Relaxed structures from a DFT study of HNMe2 adsorbed on hydroxylated hexagonal La2O3(0001), with 10.0 OH per nm²

They can include metastable forms and reference structures, such as a clean host or a free molecule. Learned potentials proposed many of the starting structures, and made any amorphous part.

A slab (C2H19La36NO60), relaxed in r2SCAN+rVV10 with the first 45 atoms held:
118
Lattice="11.7859 0 0 -5.893 10.2069 0 0 0 33" pbc="T T F"
O 1.963 1.134 5
O 5.891 1.134 5
O 9.82 1.134 5
O -0.001 4.536 5
O 3.927 4.536 5
O 7.856 4.536 5
O -1.966 7.938 5
O 1.963 7.938 5
O 5.891 7.938 5
La -0.001 2.267 5.603
La 3.928 2.267 5.603
La 7.856 2.267 5.603
La -1.965 5.67 5.603
La 1.963 5.67 5.603
La 5.892 5.67 5.603
La -3.93 9.072 5.603
La -0.001 9.072 5.603
La 3.928 9.072 5.603
O 3.926 0 7.106
O 7.855 0 7.106
O 11.784 0 7.106
O 1.962 3.402 7.106
O 5.891 3.402 7.106
O 9.82 3.402 7.106
O -0.002 6.805 7.106
O 3.926 6.805 7.106
O 7.855 6.805 7.106
La 1.96 1.131 8.585
La 5.888 1.131 8.585
La 9.817 1.131 8.585
La -0.005 4.533 8.585
La 3.924 4.533 8.585
La 7.853 4.533 8.585
La -1.969 7.936 8.585
La 1.96 7.936 8.585
La 5.888 7.936 8.585
O -0.004 2.265 9.241
O 3.924 2.265 9.241
O 7.853 2.265 9.241
O -1.968 5.668 9.241
O 1.96 5.668 9.241
O 5.889 5.668 9.241
O -3.933 9.07 9.241
O -0.004 9.07 9.241
O 3.924 9.07 9.241
O 1.884 1.145 11.032
O 5.866 1.066 11.015
O 9.9 1.187 11.048
O 5.89 7.93 10.963
O 3.961 4.564 11.123
O 7.782 4.564 11.079
O -1.896 7.875 11.113
O 1.945 7.927 11.117
O -0.004 4.541 11.246
La 3.873 2.214 11.695
La 7.854 2.216 11.691
La -2.059 5.628 11.738
La 2.027 5.66 11.733
La 5.886 5.769 11.723
La -3.944 9.057 11.73
La 0.003 9.093 11.659
La 3.993 9.122 11.735
La 0.014 2.244 11.832
O 5.816 2.808 13.212
O -5.695 9.867 13.228
O 2.369 3.15 13.331
O -4.004 7.071 13.279
O 4.041 7.288 13.284
O 3.653 0.112 13.395
O 8.141 0.277 13.389
O 9.201 3.252 13.35
H 5.874 3.675 13.69
O 0.067 8.717 13.997
O -1.588 5.846 14.098
O 1.72 5.849 14.086
O 5.845 5.215 14.244
O -0.114 2.31 14.501
La 1.859 1.121 14.724
La 5.887 7.777 14.703
La 5.838 0.819 14.774
La 3.655 4.586 14.811
La 8.082 4.769 14.779
La 9.547 1.447 14.919
La -1.938 7.99 14.897
La 2.115 8.027 14.877
La 0.045 4.611 15.142
O 3.974 2.27 15.69
O 7.314 2.588 15.727
O 4.362 9.448 15.7
O -4.075 9.197 15.82
O 3.935 6.66 16.181
O 0.131 6.9 16.274
O -1.951 3.715 16.386
O -3.751 6.625 16.395
O 1.713 10.005 16.352
H -4.023 8.541 16.531
O -1.127 9.678 16.534
H 3.885 2.321 16.646
H 3.943 9.327 16.56
H 7.438 2.367 16.656
O 2.018 4.265 16.688
H 1.026 9.858 17.016
H -1.895 10.045 16.978
H 3.982 6.64 17.14
H -0.014 7.373 17.099
H 1.969 5.084 17.194
H -0.513 2.027 17.268
H -2.164 3.795 17.319
H -3.627 6.377 17.315
N 1.521 1.627 17.528
H 1.692 2.641 17.486
H -0.126 0.336 17.668
C 0.126 1.38 17.873
H 3.442 1.289 18.33
H -3.564 10.124 18.432
C 2.401 1.007 18.505
H -0.089 1.589 18.933
H 2.151 1.29 19.539

A slab (C2H19La36NO60), relaxed in r2SCAN+rVV10 with the first 45 atoms held:
118
Lattice="11.7859 0 0 -5.893 10.2069 0 0 0 33" pbc="T T F"
O 1.963 1.134 5
O 5.891 1.134 5
O 9.82 1.134 5
O -0.001 4.536 5
O 3.927 4.536 5
O 7.856 4.536 5
O -1.966 7.938 5
O 1.963 7.938 5
O 5.891 7.938 5
La -0.001 2.267 5.603
La 3.928 2.267 5.603
La 7.856 2.267 5.603
La -1.965 5.67 5.603
La 1.963 5.67 5.603
La 5.892 5.67 5.603
La -3.93 9.072 5.603
La -0.001 9.072 5.603
La 3.928 9.072 5.603
O 3.926 0 7.106
O 7.855 0 7.106
O 11.784 0 7.106
O 1.962 3.402 7.106
O 5.891 3.402 7.106
O 9.82 3.402 7.106
O -0.002 6.805 7.106
O 3.926 6.805 7.106
O 7.855 6.805 7.106
La 1.96 1.131 8.585
La 5.888 1.131 8.585
La 9.817 1.131 8.585
La -0.005 4.533 8.585
La 3.924 4.533 8.585
La 7.853 4.533 8.585
La -1.969 7.936 8.585
La 1.96 7.936 8.585
La 5.888 7.936 8.585
O -0.004 2.265 9.241
O 3.924 2.265 9.241
O 7.853 2.265 9.241
O -1.968 5.668 9.241
O 1.96 5.668 9.241
O 5.889 5.668 9.241
O -3.933 9.07 9.241
O -0.004 9.07 9.241
O 3.924 9.07 9.241
O 5.874 1.052 11.017
O 1.892 1.154 11.041
O 9.891 1.188 11.043
O 5.883 7.929 10.965
O 3.971 4.574 11.102
O 7.774 4.576 11.074
O -1.91 7.871 11.112
O 1.947 7.903 11.138
O 0.003 4.564 11.26
La 3.899 2.224 11.686
La 7.845 2.224 11.681
La -2.067 5.629 11.747
La 5.885 5.777 11.741
La -3.949 9.062 11.734
La -0.002 9.072 11.655
La 3.986 9.12 11.738
La 0.003 2.256 11.787
La 2.05 5.635 11.781
O 5.848 2.804 13.21
O 6.083 9.858 13.249
O 2.461 3.183 13.327
O -4.043 7.093 13.294
O 4.048 7.348 13.331
O 3.649 0.101 13.373
O 8.139 0.276 13.389
O 9.137 3.273 13.353
H 5.857 3.672 13.689
O 0.069 8.663 13.986
O -1.639 5.848 14.113
O 1.777 5.79 14.179
O -0.147 2.359 14.319
O 5.814 5.198 14.29
La 1.872 1.238 14.645
La 5.88 0.775 14.727
La 5.901 7.835 14.732
La 8.061 4.75 14.8
La 9.587 1.445 14.875
La -1.966 8.007 14.915
La 2.126 8 14.894
La 3.688 4.529 14.986
La 0.013 4.618 15.164
O 4.046 2.119 15.624
O 7.28 2.572 15.826
O 4.404 9.499 15.779
O -4.047 9.377 15.882
O 3.867 6.679 16.221
O -3.778 6.668 16.341
O 0.076 6.88 16.281
O 1.807 3.491 16.436
O -1.936 3.63 16.367
O 1.72 10.005 16.36
H 7.499 2.105 16.642
H 3.867 2.244 16.559
H 3.934 9.39 16.614
O -1.077 9.647 16.559
H -4.047 8.859 16.693
H -1.856 10.082 16.917
H 5.958 3.626 16.987
H 1.004 9.846 16.992
H -0.039 7.364 17.104
H 3.877 6.69 17.181
H 9.579 3.62 17.288
H -3.625 6.53 17.279
H 1.89 3.423 17.39
N 5.246 3.95 17.648
H 5.958 5.919 17.589
H 4.918 1.915 18.11
C 5.716 5.152 18.323
C 5.033 2.877 18.615
H 6.606 4.968 18.949
H 4.931 5.532 18.984
H 4.134 3.076 19.206
H 5.873 2.77 19.319

A slab (C2H19La36NO60), relaxed in r2SCAN+rVV10 with the first 45 atoms held:
118
Lattice="11.7859 0 0 -5.893 10.2069 0 0 0 33" pbc="T T F"
O 1.963 1.134 5
O 5.891 1.134 5
O 9.82 1.134 5
O -0.001 4.536 5
O 3.927 4.536 5
O 7.856 4.536 5
O -1.966 7.938 5
O 1.963 7.938 5
O 5.891 7.938 5
La -0.001 2.267 5.603
La 3.928 2.267 5.603
La 7.856 2.267 5.603
La -1.965 5.67 5.603
La 1.963 5.67 5.603
La 5.892 5.67 5.603
La -3.93 9.072 5.603
La -0.001 9.072 5.603
La 3.928 9.072 5.603
O 3.926 0 7.106
O 7.855 0 7.106
O 11.784 0 7.106
O 1.962 3.402 7.106
O 5.891 3.402 7.106
O 9.82 3.402 7.106
O -0.002 6.805 7.106
O 3.926 6.805 7.106
O 7.855 6.805 7.106
La 1.96 1.131 8.585
La 5.888 1.131 8.585
La 9.817 1.131 8.585
La -0.005 4.533 8.585
La 3.924 4.533 8.585
La 7.853 4.533 8.585
La -1.969 7.936 8.585
La 1.96 7.936 8.585
La 5.888 7.936 8.585
O -0.004 2.265 9.241
O 3.924 2.265 9.241
O 7.853 2.265 9.241
O -1.968 5.668 9.241
O 1.96 5.668 9.241
O 5.889 5.668 9.241
O -3.933 9.07 9.241
O -0.004 9.07 9.241
O 3.924 9.07 9.241
O 5.88 1.051 11.013
O 1.889 1.163 11.039
O 9.889 1.175 11.046
O 5.886 7.932 10.96
O 3.971 4.567 11.106
O 7.78 4.572 11.08
O -1.914 7.882 11.119
O 1.94 7.91 11.133
O 0.002 4.556 11.252
La 3.905 2.214 11.679
La 7.856 2.222 11.69
La -2.059 5.628 11.744
La 5.884 5.778 11.729
La -3.963 9.08 11.738
La -0.002 9.076 11.658
La 3.991 9.11 11.75
La -0.004 2.246 11.809
La 2.042 5.648 11.751
O 5.847 2.783 13.21
O 6.022 9.864 13.222
O 2.482 3.178 13.332
O 9.207 3.269 13.321
O -4.031 7.147 13.301
O 4.053 7.258 13.303
O 3.629 0.14 13.413
O 8.143 0.265 13.434
H 5.886 3.651 13.686
O 0.039 8.691 13.993
O 1.737 5.812 14.136
O -1.646 5.872 14.108
O 5.854 5.197 14.243
O -0.085 2.345 14.372
La 1.943 1.288 14.718
La 5.906 7.814 14.713
La 5.897 0.79 14.775
La 3.685 4.594 14.846
La 8.084 4.745 14.805
La 9.638 1.447 14.88
La -2.001 8.028 14.895
La 2.089 8.005 14.903
La 0.001 4.639 15.173
O 4.168 2.277 15.713
O 7.423 2.507 15.703
O 4.265 9.394 15.715
O -4.154 9.416 15.919
O 3.89 6.615 16.261
O -3.854 6.718 16.308
O 0.075 6.899 16.267
O 1.852 3.564 16.413
O -1.945 3.792 16.369
O 1.547 9.826 16.488
H 7.581 2.311 16.632
H 4.038 9.092 16.6
O -1.2 9.68 16.552
H 4.027 2.256 16.664
H -4.082 8.793 16.652
H 0.732 9.644 16.983
H -1.963 10.069 16.986
H 9.628 3.225 17.118
H -0.032 7.315 17.127
H -3.728 6.481 17.231
H 3.853 6.599 17.221
H 1.947 3.525 17.368
H 8.817 0.426 17.561
H 11.243 0.457 17.592
N 9.322 1.246 17.925
C 10.668 0.931 18.39
H -0.607 1.856 18.673
H 7.47 1.903 18.657
C 8.507 1.819 18.989
H 10.674 0.265 19.267
H 8.869 2.817 19.254
H 8.514 1.208 19.904
